Relaxed structures from a DFT study of interstitial H near the interface of h-BN on monolayer MoS2

They can include metastable forms and reference structures, such as a clean host or a free molecule. Learned potentials proposed many of the starting structures, and made any amorphous part.

A periodic cell (B126HMo26N126S52, charge -1), relaxed in r2SCAN+rVV10:
331
Lattice="11.4384 0 0 0 19.8119 0 0 0 16.3476" pbc="T T T"
S 0.612 0.711 1.546
S 8.968 1.477 1.541
S 5.887 2.234 1.541
S 2.808 2.996 1.539
S 11.169 3.759 1.537
S 8.091 4.522 1.534
S 5.012 5.285 1.533
S 1.932 6.046 1.529
S 10.293 6.807 1.526
S 7.219 7.575 1.528
S 4.142 8.336 1.523
S 1.059 9.084 1.511
S 9.418 9.86 1.52
S 6.354 10.635 1.528
S 3.273 11.382 1.508
S 0.179 12.107 1.469
S 8.551 12.932 1.547
S 5.482 13.678 1.52
S 2.425 14.444 1.474
S 4.578 16.73 1.531
S 6.773 19.007 1.544
S 3.684 19.76 1.548
S 10.72 15.22 1.55
S 7.674 15.962 1.556
S 1.48 17.479 1.557
S 9.861 18.235 1.564
Mo 0.65 13.899 2.946
Mo 10.287 0.22 3.1
Mo 7.208 0.973 3.1
Mo 4.128 1.73 3.098
Mo 1.05 2.493 3.096
Mo 9.408 3.258 3.093
Mo 6.33 4.018 3.092
Mo 3.251 4.78 3.089
Mo 0.173 5.542 3.086
Mo 8.535 6.304 3.085
Mo 5.457 7.068 3.083
Mo 2.377 7.829 3.077
Mo 10.738 8.588 3.074
Mo 7.664 9.352 3.08
Mo 4.586 10.117 3.071
Mo 1.501 10.87 3.051
Mo 9.879 11.637 3.069
Mo 6.787 12.412 3.088
Mo 3.71 13.167 3.056
Mo 8.993 14.716 3.146
Mo 5.891 15.457 3.084
Mo 2.82 16.199 3.078
Mo 8.086 17.748 3.109
Mo 5.014 18.499 3.099
Mo 1.927 19.257 3.107
Mo 11.153 16.961 3.152
S 2.808 3.005 4.65
S 11.169 3.769 4.646
S 8.092 4.531 4.645
S 5.012 5.294 4.643
S 1.931 6.058 4.639
S 10.296 6.819 4.637
S 7.22 7.58 4.639
S 4.137 8.347 4.631
S 1.058 9.11 4.626
S 9.43 9.867 4.628
S 6.342 10.627 4.633
S 3.257 11.391 4.609
S 0.199 12.19 4.593
S 8.549 12.891 4.649
S 5.449 13.674 4.636
S 2.336 14.413 4.597
S 4.564 16.712 4.644
S 0.609 0.721 4.658
S 8.966 1.488 4.656
S 5.888 2.243 4.652
S 7.626 15.972 4.662
S 1.516 17.471 4.662
S 9.838 18.271 4.67
S 6.764 19.013 4.662
S 3.691 19.765 4.655
S 10.604 15.323 4.885
H 9.785 16.106 5.728
B 0.351 7.638 7.944
B 9.337 8.11 7.942
N 10.699 8.582 7.926
B 10.972 9.998 7.945
B 3.618 11.412 7.949
N 4.98 11.884 7.948
B 5.252 0.09 7.975
N 9.065 0.09 8.005
B 2.801 0.562 7.983
N 6.614 0.563 7.987
B 0.35 1.033 7.985
N 4.163 1.035 7.992
N 1.712 1.506 7.989
B 9.337 1.505 7.984
B 6.886 1.978 8.008
N 10.699 1.977 7.974
B 4.436 2.45 8.028
N 8.248 2.45 7.998
B 1.985 2.921 8.005
N 5.797 2.922 8.045
N 3.347 3.393 8.046
B 10.972 3.392 7.972
N 0.896 3.864 7.991
B 8.519 3.865 7.999
N 9.882 4.336 7.973
N 7.43 4.808 8.035
B 1.168 5.279 7.991
N 2.53 5.75 8.032
B 10.154 5.751 7.96
N 0.078 6.222 7.957
B 7.702 6.223 8.007
B 5.252 6.694 8.046
N 9.064 6.694 7.964
B 2.802 7.165 8.006
N 6.613 7.166 8.023
N 4.163 7.637 8.025
N 1.713 8.109 7.963
B 6.886 8.581 7.979
B 4.435 9.052 7.98
N 8.247 9.053 7.952
B 1.984 9.525 7.951
N 5.796 9.524 7.971
N 3.346 9.996 7.956
N 0.895 10.469 7.953
B 8.521 10.469 7.96
B 6.07 10.94 7.955
N 9.883 10.942 7.973
N 7.432 11.412 7.971
B 1.167 11.885 7.985
N 2.528 12.356 7.975
B 10.156 12.356 8.028
N 0.078 12.828 8.047
B 7.705 12.827 8.009
B 5.253 13.299 7.965
B 2.8 13.771 7.993
N 6.615 13.77 8.001
N 4.162 14.242 7.975
B 6.887 15.185 8.025
B 4.435 15.657 7.978
B 1.983 16.128 8.038
N 5.798 16.128 7.989
N 3.345 16.6 7.992
B 6.07 17.543 7.984
B 3.618 18.015 7.973
N 7.432 18.014 8.017
B 1.167 18.486 8.022
N 4.98 18.487 7.96
N 2.528 18.958 7.984
B 10.154 18.958 8.039
N 0.077 19.429 8.016
B 7.704 19.43 7.999
B 6.069 4.337 8.057
B 3.619 4.808 8.056
N 4.98 5.279 8.079
N 9.066 13.299 8.067
B 0.351 14.242 8.083
N 1.711 14.714 8.053
B 9.338 14.712 8.113
N 10.7 15.185 8.145
N 8.248 15.656 8.094
B 10.972 16.6 8.12
N 0.894 17.072 8.075
B 8.52 17.071 8.076
N 9.882 17.543 8.105
N 1.985 9.519 11.25
N 5.253 0.085 11.281
B 9.066 0.085 11.288
N 2.802 0.557 11.28
B 6.615 0.557 11.282
N 0.351 1.029 11.282
B 4.164 1.028 11.277
B 1.713 1.5 11.277
N 9.339 1.5 11.281
N 6.888 1.972 11.276
B 10.7 1.972 11.278
N 4.436 2.443 11.272
B 8.249 2.444 11.275
N 1.985 2.915 11.27
B 5.798 2.915 11.27
B 3.347 3.387 11.268
N 10.973 3.387 11.27
B 0.896 3.859 11.267
N 8.522 3.859 11.267
N 6.071 4.33 11.264
B 9.883 4.33 11.265
N 3.619 4.802 11.261
B 7.432 4.802 11.263
N 1.168 5.274 11.26
B 4.981 5.274 11.26
B 2.53 5.746 11.258
N 10.156 5.746 11.259
B 0.079 6.217 11.257
N 7.705 6.217 11.258
N 5.254 6.689 11.255
B 9.066 6.689 11.256
N 2.802 7.161 11.253
B 6.615 7.161 11.255
N 0.351 7.632 11.252
B 4.164 7.633 11.253
B 1.713 8.104 11.251
N 9.339 8.104 11.253
N 6.888 8.576 11.253
B 10.7 8.576 11.252
N 4.436 9.048 11.251
B 8.249 9.048 11.253
B 5.798 9.52 11.252
B 3.347 9.991 11.251
N 10.973 9.991 11.253
B 0.896 10.463 11.253
N 8.522 10.463 11.256
N 6.07 10.934 11.255
B 9.883 10.935 11.258
N 3.619 11.406 11.254
B 7.432 11.406 11.26
N 1.169 11.878 11.258
B 4.981 11.878 11.258
B 2.53 12.35 11.259
N 10.156 12.349 11.265
B 0.079 12.821 11.267
N 7.704 12.821 11.268
N 5.253 13.293 11.265
B 9.066 13.293 11.273
N 2.803 13.764 11.266
B 6.615 13.765 11.272
N 0.351 14.236 11.276
B 4.164 14.236 11.269
B 1.713 14.708 11.275
N 9.338 14.708 11.284
N 6.887 15.18 11.281
B 10.7 15.18 11.285
N 4.436 15.652 11.277
B 8.249 15.651 11.287
N 1.986 16.123 11.281
B 5.798 16.123 11.282
B 3.347 16.595 11.28
N 10.973 16.595 11.291
B 0.896 17.067 11.288
N 8.521 17.067 11.293
N 6.07 17.538 11.286
B 9.883 17.538 11.294
N 3.619 18.01 11.282
B 7.432 18.01 11.29
N 1.169 18.482 11.288
B 4.981 18.482 11.283
B 2.53 18.953 11.284
N 10.156 18.954 11.292
B 0.079 19.425 11.288
N 7.705 19.425 11.288
N 4.982 5.268 14.442
B 6.888 1.968 14.543
B 4.438 2.439 14.516
B 1.988 2.91 14.535
N 5.8 2.911 14.496
N 3.349 3.382 14.49
N 0.898 3.853 14.541
B 8.522 3.854 14.536
B 6.071 4.326 14.473
B 3.621 4.797 14.468
N 7.433 4.798 14.491
B 1.171 5.268 14.528
N 2.532 5.739 14.482
B 7.705 6.212 14.508
B 5.254 6.683 14.465
N 9.066 6.684 14.547
B 2.804 7.155 14.497
N 6.615 7.155 14.487
N 4.165 7.626 14.478
N 1.715 8.098 14.533
B 6.888 8.57 14.527
B 4.437 9.041 14.519
B 1.987 9.514 14.542
N 5.799 9.513 14.532
N 3.348 9.985 14.537
N 0.898 10.458 14.541
B 8.523 10.458 14.549
N 9.885 10.93 14.534
B 3.62 11.402 14.55
N 7.434 11.401 14.543
B 1.169 11.874 14.518
N 2.531 12.345 14.528
B 10.158 12.346 14.498
N 0.081 12.817 14.475
B 7.708 12.817 14.525
N 9.069 13.288 14.483
B 2.803 13.761 14.526
N 6.618 13.759 14.536
B 0.352 14.232 14.468
N 4.165 14.231 14.549
N 1.714 14.704 14.486
B 9.341 14.703 14.476
B 6.891 15.174 14.539
N 10.702 15.175 14.451
N 8.252 15.646 14.5
B 1.986 16.118 14.52
B 10.974 16.589 14.489
N 0.896 17.061 14.509
B 8.524 17.06 14.527
N 9.884 17.532 14.509
B 5.255 0.08 14.585
N 9.068 0.079 14.573
B 2.804 0.551 14.574
N 6.617 0.552 14.576
B 0.353 1.022 14.577
N 4.166 1.024 14.562
N 1.715 1.495 14.565
B 9.339 1.495 14.576
N 10.702 1.967 14.58
N 8.25 2.439 14.55
B 10.974 3.382 14.567
N 9.884 4.326 14.556
B 10.156 5.741 14.557
N 0.081 6.211 14.554
B 0.353 7.627 14.558
B 9.339 8.099 14.562
N 10.702 8.571 14.573
N 8.25 9.042 14.553
B 10.974 9.987 14.554
B 6.072 10.929 14.552
N 4.983 11.873 14.557
B 5.256 13.288 14.555
B 4.438 15.646 14.567
N 5.8 16.117 14.571
N 3.347 16.59 14.563
B 6.073 17.532 14.587
B 3.62 18.004 14.588
N 7.434 18.004 14.569
B 1.169 18.475 14.555
N 4.983 18.477 14.603
N 2.531 18.948 14.58
B 10.157 18.946 14.553
N 0.08 19.419 14.562
B 7.706 19.419 14.578

A periodic cell (B126HMo26N126S52, net moment 1 μB), relaxed in r2SCAN+rVV10:
331
Lattice="11.4384 0 0 0 19.8119 0 0 0 16.3476" pbc="T T T"
S 2.383 0.112 1.504
S 10.731 0.877 1.505
S 7.659 1.629 1.51
S 4.58 2.392 1.508
S 1.497 3.157 1.508
S 9.856 3.918 1.51
S 6.777 4.678 1.511
S 3.694 5.441 1.512
S 0.616 6.204 1.515
S 8.977 6.967 1.517
S 5.894 7.729 1.52
S 2.814 8.489 1.522
S 11.175 9.252 1.526
S 8.094 10.014 1.528
S 5.015 10.777 1.534
S 1.937 11.54 1.544
S 10.293 12.303 1.547
S 7.211 13.06 1.542
S 6.34 16.099 1.536
S 3.29 16.877 1.492
S 0.158 17.653 1.489
S 8.537 18.388 1.522
S 5.472 19.158 1.51
S 4.127 13.812 1.552
S 1.054 14.572 1.575
S 9.419 15.333 1.55
Mo 1.511 16.415 3.007
Mo 8.978 0.363 3.068
Mo 5.901 1.123 3.066
Mo 2.819 1.887 3.061
Mo 11.176 2.648 3.064
Mo 8.097 3.407 3.066
Mo 5.016 4.169 3.066
Mo 1.936 4.931 3.067
Mo 10.296 5.693 3.07
Mo 7.216 6.454 3.072
Mo 4.134 7.214 3.073
Mo 1.056 7.976 3.077
Mo 9.416 8.738 3.08
Mo 6.334 9.5 3.083
Mo 3.257 10.255 3.087
Mo 0.174 11.017 3.092
Mo 8.528 11.782 3.092
Mo 5.454 12.547 3.099
Mo 2.375 13.295 3.127
Mo 10.727 14.061 3.128
Mo 7.656 14.836 3.099
Mo 4.575 15.598 3.09
Mo 9.858 17.124 3.084
Mo 6.778 17.89 3.078
Mo 3.709 18.655 3.059
Mo 0.615 19.421 3.056
S 2.38 0.111 4.611
S 10.74 0.872 4.62
S 7.658 1.63 4.623
S 4.576 2.391 4.62
S 1.498 3.152 4.619
S 9.857 3.912 4.623
S 6.775 4.672 4.624
S 3.694 5.433 4.625
S 0.617 6.194 4.627
S 8.976 6.956 4.63
S 5.894 7.717 4.632
S 2.815 8.473 4.635
S 11.174 9.235 4.641
S 8.092 9.999 4.641
S 5.016 10.762 4.646
S 6.333 16.118 4.643
S 3.247 16.882 4.615
S 0.193 17.639 4.612
S 8.538 18.403 4.631
S 5.458 19.164 4.626
S 1.94 11.498 4.652
S 10.276 12.268 4.653
S 7.214 13.055 4.653
S 4.149 13.825 4.659
S 9.405 15.361 4.658
S 1.028 14.466 4.798
H 0.782 13.482 5.745
B 4.704 0.274 7.941
N 8.518 0.274 7.929
N 6.066 0.746 7.926
N 3.615 1.217 7.942
B 11.24 1.217 7.948
N 1.164 1.689 7.94
B 8.79 1.69 7.946
N 10.151 2.162 7.946
B 1.437 3.104 7.938
N 2.799 3.576 7.948
N 0.347 4.048 7.945
N 1.164 8.293 7.945
N 6.883 18.198 7.932
B 7.156 19.614 7.925
B 2.253 0.745 7.956
B 6.339 2.162 7.958
B 3.888 2.633 7.953
N 7.701 2.634 7.972
N 5.25 3.105 7.978
B 10.423 3.577 7.962
B 7.973 4.049 8.011
B 5.522 4.52 8.016
N 9.334 4.521 8.004
B 3.072 4.991 7.97
N 6.884 4.991 8.047
B 0.619 5.463 7.955
N 4.433 5.463 8.013
N 1.982 5.935 7.955
B 9.606 5.935 8.01
N 10.967 6.407 7.976
B 4.705 6.877 8.02
N 8.517 6.878 8.045
B 2.254 7.349 7.959
N 3.616 7.821 7.985
B 11.24 7.821 7.967
B 8.788 8.292 8.018
B 6.338 8.763 8.025
N 10.15 8.765 7.984
B 3.888 9.235 7.981
N 7.699 9.236 8.019
B 1.436 9.708 7.959
N 5.249 9.707 7.997
N 2.798 10.18 7.964
B 10.422 10.179 7.98
N 0.347 10.652 7.977
B 7.971 10.65 7.991
B 5.521 11.122 7.984
N 9.334 11.123 7.986
B 3.071 11.595 7.994
N 6.883 11.595 7.978
B 0.619 12.065 8.026
N 4.431 12.067 7.989
N 1.981 12.54 8.033
B 9.605 12.538 8.006
B 7.155 13.01 7.978
N 10.969 13.011 8.043
B 4.704 13.483 8.005
N 8.518 13.482 7.994
N 6.065 13.954 7.981
B 8.79 14.898 8.008
B 6.338 15.369 7.98
B 3.887 15.842 8.036
N 7.7 15.84 7.977
N 5.248 16.312 7.99
B 10.424 16.785 8.038
B 7.973 17.256 7.962
B 5.52 17.727 7.96
N 9.335 17.726 7.984
B 3.069 18.199 8.008
B 0.619 18.671 8.011
N 4.431 18.67 7.964
N 1.98 19.142 7.997
B 9.607 19.142 7.96
N 10.969 19.613 7.973
B 7.155 6.406 8.055
N 6.066 7.349 8.052
B 2.255 13.956 8.075
N 3.615 14.427 8.051
B 11.239 14.428 8.083
N 1.164 14.897 8.1
N 10.152 15.369 8.058
B 1.436 16.315 8.08
N 2.797 16.785 8.058
N 0.347 17.256 8.061
N 4.706 0.277 11.244
B 8.519 0.276 11.246
N 2.255 0.748 11.243
B 6.068 0.748 11.244
B 3.617 1.22 11.242
N 11.243 1.22 11.242
B 1.166 1.692 11.241
N 8.792 1.691 11.241
N 6.34 2.163 11.241
B 10.153 2.163 11.241
N 3.889 2.635 11.24
B 7.702 2.635 11.241
N 1.438 3.107 11.24
B 5.251 3.107 11.241
B 2.8 3.578 11.242
N 10.426 3.578 11.241
B 0.349 4.05 11.243
N 7.974 4.05 11.242
N 5.523 4.522 11.243
B 9.336 4.522 11.244
N 3.072 4.994 11.245
B 6.885 4.993 11.245
N 0.621 5.465 11.247
B 4.434 5.465 11.247
B 1.983 5.937 11.249
N 9.609 5.937 11.249
B 1.983 19.145 11.25
N 9.608 19.145 11.25
N 7.157 19.617 11.247
B 10.97 19.617 11.248
N 7.157 6.409 11.25
B 10.97 6.408 11.252
N 4.706 6.88 11.253
B 8.519 6.88 11.253
N 2.255 7.352 11.257
B 6.068 7.352 11.255
B 3.617 7.824 11.259
N 11.243 7.824 11.259
B 1.166 8.295 11.263
N 8.792 8.296 11.261
N 6.34 8.768 11.262
B 10.153 8.767 11.265
N 3.889 9.239 11.267
B 7.702 9.239 11.265
N 1.438 9.711 11.272
B 5.251 9.711 11.268
B 2.8 10.182 11.274
N 10.426 10.183 11.273
B 0.349 10.654 11.277
N 7.975 10.654 11.273
N 5.524 11.126 11.274
B 9.336 11.126 11.277
N 3.073 11.597 11.279
B 6.885 11.598 11.275
N 0.621 12.069 11.282
B 4.434 12.069 11.278
B 1.983 12.541 11.283
N 9.608 12.541 11.281
N 7.158 13.013 11.277
B 10.97 13.013 11.283
N 4.707 13.484 11.278
B 8.519 13.485 11.279
N 2.255 13.956 11.28
B 6.068 13.956 11.276
B 3.617 14.428 11.277
N 11.242 14.428 11.28
B 1.166 14.9 11.278
N 8.791 14.899 11.275
N 6.34 15.371 11.27
B 10.153 15.372 11.275
N 3.89 15.843 11.269
B 7.702 15.843 11.269
N 1.438 16.315 11.268
B 5.251 16.315 11.265
B 2.8 16.787 11.264
N 10.425 16.786 11.265
B 0.349 17.258 11.263
N 7.974 17.258 11.26
N 5.523 17.73 11.256
B 9.336 17.73 11.259
N 3.072 18.202 11.254
B 6.885 18.202 11.254
N 0.621 18.673 11.252
B 4.434 18.673 11.251
N 6.887 4.996 14.44
B 7.158 6.411 14.444
B 4.707 0.279 14.544
B 2.256 0.749 14.524
N 3.618 1.222 14.537
B 11.243 1.221 14.531
N 1.167 1.693 14.537
B 8.793 1.695 14.535
B 6.342 2.167 14.523
N 10.154 2.166 14.533
B 3.891 2.637 14.526
N 7.704 2.639 14.509
B 1.439 3.109 14.541
N 5.253 3.11 14.501
N 2.802 3.581 14.531
B 10.426 3.581 14.519
N 0.349 4.053 14.537
B 7.975 4.053 14.472
B 5.525 4.524 14.469
N 9.337 4.525 14.48
B 3.075 4.996 14.518
B 0.622 5.468 14.537
N 4.436 5.467 14.478
N 1.984 5.939 14.541
B 9.608 5.94 14.485
N 10.97 6.411 14.524
B 4.708 6.882 14.485
N 8.52 6.883 14.458
N 6.069 7.354 14.456
N 3.619 7.825 14.531
B 8.791 8.297 14.502
B 6.341 8.768 14.499
N 10.153 8.769 14.545
N 7.702 9.24 14.51
N 5.252 9.712 14.538
N 1.984 12.544 14.546
N 10.972 13.016 14.539
B 2.256 13.959 14.509
N 3.618 14.431 14.513
B 11.245 14.43 14.503
N 1.167 14.902 14.474
B 8.794 14.902 14.546
N 10.155 15.373 14.504
B 3.889 15.846 14.503
B 1.439 16.317 14.458
N 5.251 16.317 14.537
N 2.8 16.788 14.463
B 10.428 16.788 14.492
N 0.35 17.259 14.455
B 5.524 17.732 14.549
N 9.338 17.731 14.528
B 3.073 18.203 14.492
B 0.622 18.674 14.483
N 4.434 18.675 14.531
N 1.983 19.146 14.49
B 9.61 19.146 14.535
N 10.972 19.618 14.514
N 8.521 0.279 14.559
N 6.069 0.751 14.558
B 2.257 7.354 14.553
B 11.243 7.825 14.552
N 1.167 8.297 14.58
B 3.891 9.24 14.553
B 1.439 9.713 14.588
N 2.802 10.184 14.584
B 10.426 10.184 14.57
N 0.35 10.657 14.587
B 7.975 10.655 14.553
B 5.524 11.127 14.563
N 9.337 11.128 14.569
B 3.073 11.6 14.569
N 6.886 11.599 14.571
B 0.623 12.072 14.559
N 4.435 12.072 14.568
B 9.611 12.543 14.562
B 7.159 13.015 14.576
B 4.707 13.488 14.553
N 8.521 13.487 14.567
N 6.069 13.959 14.57
B 6.341 15.374 14.56
N 7.704 15.845 14.56
B 7.976 17.26 14.556
N 6.886 18.203 14.572
B 7.159 19.619 14.567

A periodic cell (B126HMo26N126S52, net moment 1 μB), relaxed in r2SCAN+rVV10:
331
Lattice="11.4384 0 0 0 19.8119 0 0 0 16.3476" pbc="T T T"
S 10.771 0.366 1.485
S 7.711 1.101 1.518
S 4.646 1.871 1.506
S 1.557 2.636 1.5
S 9.906 3.401 1.501
S 6.833 4.153 1.506
S 3.755 4.917 1.504
S 0.671 5.682 1.504
S 9.03 6.442 1.506
S 5.951 7.202 1.508
S 2.869 7.965 1.508
S 11.229 8.729 1.511
S 8.151 9.491 1.514
S 5.069 10.254 1.516
S 1.988 11.014 1.518
S 10.35 11.777 1.522
S 7.269 12.539 1.525
S 4.189 13.302 1.53
S 1.111 14.065 1.54
S 9.468 14.828 1.543
S 6.385 15.585 1.538
S 3.301 16.337 1.548
S 8.593 17.857 1.546
S 5.515 18.623 1.532
S 2.464 19.402 1.488
S 0.228 17.097 1.571
Mo 0.686 18.94 3.004
Mo 5.953 0.602 3.075
Mo 2.883 1.368 3.056
Mo 11.227 2.134 3.052
Mo 8.152 2.887 3.064
Mo 5.075 3.648 3.062
Mo 1.994 4.412 3.057
Mo 10.35 5.173 3.06
Mo 7.271 5.931 3.063
Mo 4.191 6.693 3.062
Mo 1.11 7.456 3.063
Mo 9.47 8.217 3.066
Mo 6.39 8.978 3.068
Mo 3.309 9.739 3.07
Mo 0.23 10.501 3.073
Mo 8.59 11.263 3.076
Mo 5.508 12.024 3.079
Mo 2.432 12.779 3.083
Mo 10.787 13.542 3.088
Mo 7.702 14.306 3.089
Mo 4.628 15.072 3.096
Mo 1.549 15.82 3.124
Mo 9.902 16.586 3.124
Mo 6.83 17.361 3.095
Mo 3.75 18.123 3.086
Mo 9.032 19.649 3.08
S 10.805 0.351 4.608
S 7.712 1.116 4.628
S 4.632 1.877 4.623
S 1.554 2.635 4.608
S 9.914 3.397 4.616
S 6.832 4.154 4.619
S 3.75 4.915 4.616
S 0.672 5.676 4.615
S 9.032 6.436 4.619
S 5.949 7.196 4.62
S 2.868 7.958 4.621
S 11.229 8.719 4.623
S 8.151 9.481 4.626
S 5.068 10.242 4.628
S 1.989 10.997 4.632
S 10.348 11.76 4.637
S 7.267 12.524 4.638
S 4.191 13.286 4.643
S 1.114 14.022 4.648
S 9.45 14.793 4.65
S 6.388 15.58 4.649
S 5.507 18.642 4.64
S 2.421 19.406 4.612
S 3.323 16.349 4.655
S 8.579 17.886 4.654
S 0.202 16.991 4.794
H 11.394 16.006 5.741
N 6.05 0.908 7.928
B 6.322 2.324 7.922
B 3.871 2.795 7.937
N 7.685 2.795 7.926
N 5.233 3.267 7.923
N 2.782 3.739 7.938
B 10.407 3.738 7.944
N 0.331 4.21 7.936
B 7.956 4.211 7.943
N 9.318 4.683 7.942
B 3.055 5.154 7.949
B 0.603 5.626 7.934
N 1.966 6.097 7.945
N 10.952 6.57 7.941
N 0.33 10.814 7.941
B 4.687 0.437 7.955
N 8.502 0.435 7.98
B 2.236 0.908 8.003
N 3.597 1.38 7.96
B 11.224 1.38 8.007
N 1.147 1.851 7.993
B 8.774 1.851 7.956
N 10.135 2.322 7.969
B 1.42 3.266 7.952
B 5.506 4.683 7.955
N 6.867 5.155 7.968
N 4.417 5.626 7.975
B 9.59 6.098 7.958
B 7.139 6.57 8.007
B 4.689 7.041 8.013
N 8.501 7.042 8
B 2.239 7.512 7.967
N 6.05 7.513 8.044
N 3.6 7.984 8.01
B 11.224 7.984 7.951
N 1.148 8.456 7.951
B 8.772 8.456 8.006
N 10.134 8.928 7.971
B 3.872 9.398 8.017
N 7.683 9.399 8.04
B 1.421 9.87 7.956
N 5.233 9.87 8.048
N 2.783 10.342 7.982
B 10.406 10.342 7.962
B 7.955 10.813 8.013
B 5.505 11.284 8.021
N 9.316 11.286 7.979
B 3.055 11.756 7.977
N 6.866 11.757 8.014
B 0.603 12.229 7.955
N 4.416 12.228 7.994
N 1.965 12.701 7.961
B 9.589 12.7 7.976
B 7.138 13.171 7.987
N 10.952 13.173 7.973
B 4.688 13.643 7.98
N 8.5 13.645 7.981
B 2.238 14.116 7.99
N 6.049 14.116 7.973
N 3.598 14.588 7.985
B 11.224 14.586 8.022
N 1.148 15.061 8.029
B 8.772 15.059 8.002
B 6.322 15.531 7.974
N 10.136 15.532 8.04
B 3.871 16.004 8.001
N 7.684 16.003 7.99
N 5.232 16.475 7.977
N 2.781 16.948 8.048
B 7.956 17.419 8.005
B 5.504 17.89 7.976
B 3.053 18.363 8.032
N 6.867 18.361 7.973
N 4.414 18.834 7.986
B 9.591 19.306 8.035
B 7.14 19.777 7.959
B 6.322 8.927 8.051
B 1.422 16.477 8.072
B 10.406 16.949 8.08
N 0.331 17.419 8.097
N 9.318 17.89 8.055
B 0.603 18.836 8.077
N 1.964 19.306 8.054
N 10.952 19.777 8.057
B 3.601 1.382 11.248
N 11.226 1.382 11.249
B 1.149 1.854 11.246
N 8.775 1.854 11.246
N 6.324 2.325 11.243
B 10.137 2.325 11.244
N 3.873 2.797 11.241
B 7.686 2.797 11.242
N 1.422 3.269 11.239
B 5.234 3.269 11.24
B 2.783 3.741 11.238
N 10.409 3.741 11.238
B 0.332 4.212 11.238
N 7.958 4.212 11.238
N 5.507 4.684 11.237
B 9.32 4.684 11.238
N 3.056 5.156 11.236
B 6.869 5.156 11.238
N 0.605 5.627 11.237
B 4.417 5.627 11.237
B 1.966 6.099 11.238
N 9.592 6.099 11.238
N 7.141 6.571 11.239
B 10.954 6.571 11.239
N 4.69 7.042 11.24
B 8.503 7.042 11.24
N 2.239 7.514 11.241
B 6.052 7.514 11.241
B 3.6 7.986 11.243
N 11.226 7.986 11.243
B 1.149 8.457 11.246
N 8.775 8.458 11.245
N 6.324 8.929 11.246
B 10.137 8.929 11.248
N 3.873 9.401 11.249
B 7.686 9.401 11.249
N 4.69 0.439 11.253
B 8.502 0.439 11.255
N 2.239 0.91 11.251
B 6.052 0.91 11.251
N 1.422 9.873 11.253
B 5.235 9.873 11.251
B 2.784 10.344 11.255
N 10.409 10.345 11.256
B 0.332 10.816 11.259
N 7.958 10.817 11.257
N 5.507 11.288 11.259
B 9.32 11.288 11.261
N 3.056 11.76 11.263
B 6.869 11.76 11.262
N 0.605 12.231 11.268
B 4.418 12.231 11.265
B 1.967 12.703 11.27
N 9.592 12.703 11.27
N 7.141 13.175 11.269
B 10.954 13.175 11.273
N 4.69 13.647 11.27
B 8.503 13.647 11.273
N 2.239 14.118 11.275
B 6.052 14.118 11.272
B 3.601 14.59 11.274
N 11.226 14.59 11.278
B 1.15 15.062 11.279
N 8.775 15.062 11.277
N 6.324 15.533 11.274
B 10.137 15.534 11.279
N 3.873 16.005 11.274
B 7.686 16.005 11.275
N 1.422 16.477 11.276
B 5.235 16.477 11.272
B 2.784 16.949 11.273
N 10.409 16.948 11.276
B 0.333 17.421 11.274
N 7.958 17.42 11.271
N 5.507 17.892 11.267
B 9.32 17.892 11.271
N 3.056 18.364 11.265
B 6.869 18.364 11.265
N 0.605 18.835 11.265
B 4.418 18.836 11.262
B 1.967 19.307 11.261
N 9.592 19.307 11.262
N 7.141 19.779 11.257
B 10.954 19.779 11.259
N 6.053 7.517 14.436
B 6.325 8.931 14.44
B 4.69 0.441 14.546
N 8.505 0.44 14.524
B 2.239 0.912 14.489
N 3.601 1.384 14.529
B 11.227 1.383 14.48
N 1.15 1.855 14.487
B 8.777 1.855 14.531
N 10.138 2.326 14.51
B 3.874 2.799 14.541
B 1.423 3.27 14.521
N 2.784 3.742 14.533
B 10.41 3.742 14.528
N 0.333 4.214 14.534
B 7.959 4.215 14.531
B 5.509 4.687 14.519
N 9.321 4.686 14.529
B 3.058 5.158 14.522
N 6.87 5.159 14.505
B 0.606 5.629 14.537
N 4.42 5.63 14.497
N 1.968 6.101 14.527
B 9.592 6.102 14.515
B 7.142 6.574 14.468
N 10.955 6.573 14.533
B 4.692 7.045 14.464
N 8.503 7.046 14.477
B 2.241 7.516 14.514
N 3.603 7.988 14.473
B 11.227 7.988 14.534
N 1.151 8.459 14.537
B 8.775 8.46 14.481
N 10.137 8.931 14.521
B 3.875 9.402 14.48
N 7.686 9.403 14.455
B 1.424 9.874 14.549
N 5.236 9.874 14.452
N 2.786 10.345 14.527
B 10.409 10.346 14.548
B 7.958 10.817 14.499
B 5.508 11.289 14.495
N 9.32 11.289 14.543
B 3.058 11.761 14.549
N 6.869 11.761 14.507
N 4.419 12.232 14.534
B 7.142 13.176 14.55
N 1.151 15.065 14.541
N 10.139 15.536 14.534
B 3.873 16.008 14.55
B 1.423 16.48 14.505
N 2.784 16.951 14.51
B 10.411 16.951 14.498
N 0.334 17.422 14.469
B 7.961 17.422 14.542
N 9.322 17.894 14.499
B 3.056 18.366 14.499
B 0.606 18.837 14.454
N 4.418 18.838 14.534
N 1.967 19.309 14.461
B 9.594 19.308 14.488
N 10.955 19.78 14.451
N 6.053 0.912 14.569
B 6.325 2.328 14.563
N 7.687 2.799 14.555
N 5.236 3.272 14.555
N 0.333 10.817 14.577
B 0.606 12.233 14.584
N 1.968 12.705 14.58
B 9.593 12.705 14.567
N 10.955 13.177 14.583
B 4.691 13.648 14.559
N 8.504 13.648 14.566
B 2.24 14.121 14.564
N 6.053 14.12 14.567
N 3.602 14.592 14.564
B 11.228 14.593 14.554
B 8.777 15.064 14.558
B 6.325 15.536 14.572
N 7.688 16.007 14.563
N 5.236 16.479 14.566
B 5.508 17.895 14.556
N 6.871 18.365 14.556
B 7.143 19.781 14.552
